Relaxed structures: Fm-3m NaBr(100) on P42/mmc PtS(112)

7 cells of NaBr(100) on 3 of PtS(112), with [01-3] along [20-1]; the film is strained by +0.1% and −4.7% in the plane and +1.0% along its normal. The learned potential PET-MAD placed the film on the substrate, for up to three pairs of terminations. DFT then relaxed up to 6 Å on each side of the interface, with the rest of the substrate held and the rest of the film rigid, and the same atoms of each slab alone.

The interface (49 Br, 49 Na, 72 Pt and 72 S atoms), relaxed in r2SCAN+rVV10:
242
Lattice="4.9164 7.8512 0 -9.8329 7.8512 0 0 0 56" pbc="T T F"
S 0.08 3.811 7.255
S -7.472 7.736 7.265
S -2.556 7.736 7.265
S 2.361 7.736 7.265
S -4.837 11.662 7.255
S 0.08 11.662 7.255
Pt 1.019 1.764 7.569
Pt -3.489 5.686 7.568
Pt 1.428 5.686 7.568
Pt -3.898 9.615 7.569
Pt 1.019 9.615 7.569
Pt -3.489 13.537 7.568
Pt -1.291 4.387 9.047
Pt -6.091 8.314 9.049
Pt -1.174 8.314 9.049
Pt 3.742 8.314 9.049
Pt -6.207 12.238 9.047
Pt -1.291 12.238 9.047
S -2.43 2.387 9.148
S -7.346 10.238 9.148
S -2.43 10.238 9.148
S -4.952 6.31 9.151
S -0.036 6.31 9.151
S -4.952 14.161 9.151
S 0.01 0.881 11.031
S -2.47 4.805 11.03
S 2.446 4.805 11.03
S -4.907 8.732 11.031
S 0.01 8.732 11.031
S -2.47 12.656 11.03
Pt 1.26 2.822 11.057
Pt -3.722 6.747 11.058
Pt 1.195 6.746 11.058
Pt -3.656 10.673 11.057
Pt 1.26 10.673 11.057
Pt -3.722 14.598 11.058
Pt -1.229 1.308 12.932
S 0 3.27 12.932
Pt -6.145 5.233 12.932
Pt -1.229 5.233 12.932
S -7.375 7.196 12.932
S -2.458 7.196 12.932
S 2.458 7.196 12.932
Pt -6.145 9.159 12.932
Pt -1.229 9.159 12.932
S -4.916 11.122 12.932
S 0 11.122 12.932
Pt -6.145 13.084 12.932
Pt -3.687 3.694 14.849
Pt 1.229 3.694 14.849
S -4.916 5.657 14.849
S 0 5.657 14.849
Pt -8.604 7.62 14.849
Pt -3.687 7.62 14.849
Pt 1.229 7.619 14.849
S -7.375 9.582 14.849
S -2.458 9.582 14.849
S 2.458 9.582 14.849
Pt -3.687 11.545 14.849
S -4.916 13.508 14.849
S 0 0.192 16.766
Pt -1.229 2.155 16.766
S -2.458 4.117 16.766
S 2.458 4.117 16.766
Pt -6.145 6.08 16.766
Pt -1.229 6.08 16.766
Pt 3.687 6.08 16.766
S -4.916 8.043 16.766
S 0 8.043 16.766
Pt -6.145 10.006 16.766
Pt -1.229 10.006 16.766
S -2.458 11.969 16.766
S 0 2.578 18.682
Pt -3.687 4.541 18.682
Pt 1.229 4.541 18.682
S -7.375 6.504 18.682
S -2.458 6.504 18.682
S 2.458 6.504 18.682
Pt -8.604 8.466 18.682
Pt -3.687 8.466 18.682
Pt 1.229 8.466 18.682
S -4.916 10.429 18.682
S 0 10.429 18.682
Pt -3.687 12.392 18.682
Pt -1.229 3.001 20.599
S -4.916 4.964 20.599
S 0 4.964 20.599
Pt -6.145 6.927 20.599
Pt -1.229 6.927 20.599
Pt 3.687 6.927 20.599
S -7.375 8.89 20.599
S -2.458 8.89 20.599
S 2.458 8.89 20.599
Pt -6.145 10.853 20.599
Pt -1.229 10.853 20.599
S -4.916 12.815 20.599
S -2.458 3.425 22.515
Pt -3.687 5.388 22.515
Pt 1.229 5.388 22.515
S -4.916 7.351 22.515
S 0 7.351 22.515
Pt -8.604 9.313 22.515
Pt -3.687 9.313 22.515
Pt 1.229 9.313 22.515
S -7.375 11.276 22.515
S -2.458 11.276 22.515
Pt -3.687 13.239 22.515
S -4.916 15.202 22.515
Pt -1.187 3.829 24.421
S -2.42 5.784 24.401
S 2.467 5.816 24.429
Pt -6.15 7.766 24.431
Pt -1.251 7.773 24.408
S -4.957 9.736 24.401
S 0.01 9.709 24.435
Pt -6.156 11.713 24.419
Pt -1.186 11.685 24.41
S -2.441 13.643 24.44
S 0.04 1.864 24.467
Pt 3.716 7.761 24.453
S -4.853 4.211 26.297
S 0.018 4.253 26.347
Pt -3.635 6.152 26.331
S -2.533 8.183 26.278
Pt -3.758 10.135 26.327
S -4.94 12.146 26.334
Pt 1.311 2.276 26.383
Pt 1.251 6.208 26.356
S 2.532 8.148 26.398
S -7.294 8.18 26.399
Pt 1.247 10.079 26.381
Pt -3.632 14.047 26.404
Pt -1.118 8.706 27.916
Pt -1.404 12.611 27.883
S -2.444 10.618 28.147
Pt -1.278 4.7 28.155
S -4.903 6.537 28.204
S -0.052 6.709 28.182
Pt -5.92 8.566 28.173
Pt 3.796 8.603 28.206
S -2.426 2.684 28.273
S -7.253 10.502 28.292
Pt -5.972 12.404 28.312
S -4.814 14.473 28.356
Na 0.895 4.545 30.21
Br -0.077 1.632 30.524
Br -4.451 8.673 30.503
Br -2.052 5.079 30.651
Na -4.834 5.491 30.813
Na -3.39 11.253 30.782
Na -1.262 7.795 30.89
Na -7.189 8.945 30.881
Br -6.214 11.988 30.94
Br -7.537 6.086 31.044
Na 2.075 9.942 30.971
Br -0.612 10.527 31.062
Na -5.439 14.626 31.089
Br 1.565 7.194 31.209
Br 0.799 4.33 33.85
Br -4.744 5.513 33.846
Na -4.157 8.32 33.846
Br -6.949 8.894 33.834
Na 0.088 1.586 33.943
Br -2.686 2.15 33.923
Na -1.958 4.92 33.905
Br -1.367 7.718 33.873
Na -0.606 10.53 33.91
Br -3.439 11.086 33.871
Na -6.226 11.708 33.932
Na -2.651 13.876 33.897
Na 1.499 7.144 33.972
Br -5.458 14.502 33.981
Br 0.106 1.571 36.874
Na 0.808 4.375 36.874
Br -2.001 4.936 36.874
Na -4.81 5.497 36.874
Br 1.511 7.179 36.874
Na -1.299 7.74 36.874
Br -4.108 8.301 36.874
Na -6.918 8.861 36.874
Na 2.213 9.983 36.874
Br -0.596 10.544 36.874
Na -3.406 11.105 36.874
Br -6.215 11.665 36.874
Br -2.703 13.909 36.874
Na -5.513 14.47 36.874
Na 0.106 1.571 39.849
Br 0.808 4.375 39.849
Na -2.001 4.936 39.849
Br -4.81 5.497 39.849
Na 1.511 7.179 39.849
Br -1.299 7.74 39.849
Na -4.108 8.301 39.849
Br -6.918 8.861 39.849
Br 2.213 9.983 39.849
Na -0.596 10.544 39.849
Br -3.406 11.105 39.849
Na -6.215 11.665 39.849
Na -2.703 13.909 39.849
Br -5.513 14.47 39.849
Br 0.106 1.571 42.825
Na 0.808 4.375 42.825
Br -2.001 4.936 42.825
Na -4.81 5.497 42.825
Br 1.511 7.179 42.825
Na -1.299 7.74 42.825
Br -4.108 8.301 42.825
Na -6.918 8.861 42.825
Na 2.213 9.983 42.825
Br -0.596 10.544 42.825
Na -3.406 11.105 42.825
Br -6.215 11.665 42.825
Br -2.703 13.909 42.825
Na -5.513 14.47 42.825
Na 0.117 1.574 45.819
Br 0.814 4.372 45.781
Na -1.99 4.938 45.819
Br -4.805 5.494 45.781
Na 1.521 7.182 45.819
Br -1.293 7.737 45.781
Na -4.097 8.303 45.819
Br -6.912 8.859 45.781
Br 2.219 9.98 45.781
Na -0.586 10.546 45.819
Br -3.4 11.102 45.781
Na -6.204 11.668 45.819
Na -2.693 13.911 45.819
Br -5.507 14.467 45.781
Na 0.816 4.374 48.699
Na -4.803 5.495 48.699
Na -1.291 7.739 48.699
Na -6.91 8.86 48.699
Na 2.22 9.982 48.699
Na -3.398 11.103 48.699
Na -5.505 14.468 48.699
Br 0.113 1.567 48.845
Br -1.994 4.932 48.845
Br 1.518 7.175 48.845
Br -4.101 8.297 48.845
Br -0.589 10.54 48.845
Br -6.208 11.662 48.845
Br -2.696 13.905 48.845

The strained slab of Fm-3m NaBr(100) alone (49 Br and 49 Na atoms), relaxed in r2SCAN+rVV10:
98
Lattice="4.9164 7.8512 0 -9.8329 7.8512 0 0 0 32" pbc="T T F"
Br 0.146 1.466 7.009
Br -1.961 4.832 7.011
Br 1.549 7.074 7.009
Br -4.068 8.198 7.009
Br -0.557 10.438 7.022
Br -6.176 11.562 7.007
Br -2.662 13.806 7.009
Na 0.848 4.27 7.161
Na -4.769 5.395 7.156
Na -1.259 7.638 7.16
Na -6.877 8.761 7.156
Na 2.251 9.879 7.16
Na -3.366 11.004 7.154
Na -5.473 14.37 7.156
Na 0.141 1.472 10.021
Na -1.964 4.837 10.023
Na 1.546 7.081 10.023
Na -4.072 8.2 10.02
Na -0.562 10.45 10.013
Na -6.177 11.568 10.02
Na -2.67 13.811 10.022
Br 0.846 4.272 10.069
Br -4.776 5.398 10.066
Br -1.263 7.639 10.069
Br -6.884 8.759 10.067
Br 2.248 9.883 10.067
Br -3.372 11.005 10.066
Br -5.481 14.366 10.066
Br 0.136 1.473 13.022
Na 0.838 4.277 13.022
Br -1.971 4.838 13.022
Na -4.781 5.399 13.022
Br 1.54 7.081 13.022
Na -1.269 7.642 13.022
Br -4.078 8.203 13.022
Na -6.888 8.764 13.022
Na 2.243 9.886 13.022
Br -0.567 10.446 13.022
Na -3.376 11.007 13.022
Br -6.185 11.568 13.022
Br -2.674 13.811 13.022
Na -5.483 14.372 13.022
Na 0.136 1.473 15.997
Br 0.838 4.277 15.997
Na -1.971 4.838 15.997
Br -4.781 5.399 15.997
Na 1.54 7.081 15.997
Br -1.269 7.642 15.997
Na -4.078 8.203 15.997
Br -6.888 8.764 15.997
Br 2.243 9.886 15.997
Na -0.567 10.446 15.997
Br -3.376 11.007 15.997
Na -6.185 11.568 15.997
Na -2.674 13.811 15.997
Br -5.483 14.372 15.997
Br 0.136 1.473 18.973
Na 0.838 4.277 18.973
Br -1.971 4.838 18.973
Na -4.781 5.399 18.973
Br 1.54 7.081 18.973
Na -1.269 7.642 18.973
Br -4.078 8.203 18.973
Na -6.888 8.764 18.973
Na 2.243 9.886 18.973
Br -0.567 10.446 18.973
Na -3.376 11.007 18.973
Br -6.185 11.568 18.973
Br -2.674 13.811 18.973
Na -5.483 14.372 18.973
Br 0.844 4.275 21.928
Br -4.775 5.396 21.928
Br -1.263 7.64 21.928
Br -6.882 8.761 21.928
Br 2.248 9.883 21.928
Br -3.37 11.004 21.928
Br -5.478 14.369 21.928
Na 0.147 1.476 21.967
Na -1.961 4.841 21.967
Na 1.551 7.084 21.967
Na -4.068 8.206 21.967
Na -0.556 10.449 21.967
Na -6.175 11.57 21.967
Na -2.663 13.814 21.967
Na 0.846 4.276 24.847
Na -4.773 5.398 24.847
Na -1.262 7.641 24.847
Na -6.88 8.763 24.847
Na 2.25 9.884 24.847
Na -3.369 11.006 24.847
Na -5.475 14.371 24.847
Br 0.143 1.47 24.993
Br -1.964 4.834 24.993
Br 1.547 7.078 24.993
Br -4.071 8.199 24.993
Br -0.56 10.442 24.993
Br -6.178 11.564 24.993
Br -2.667 13.807 24.993
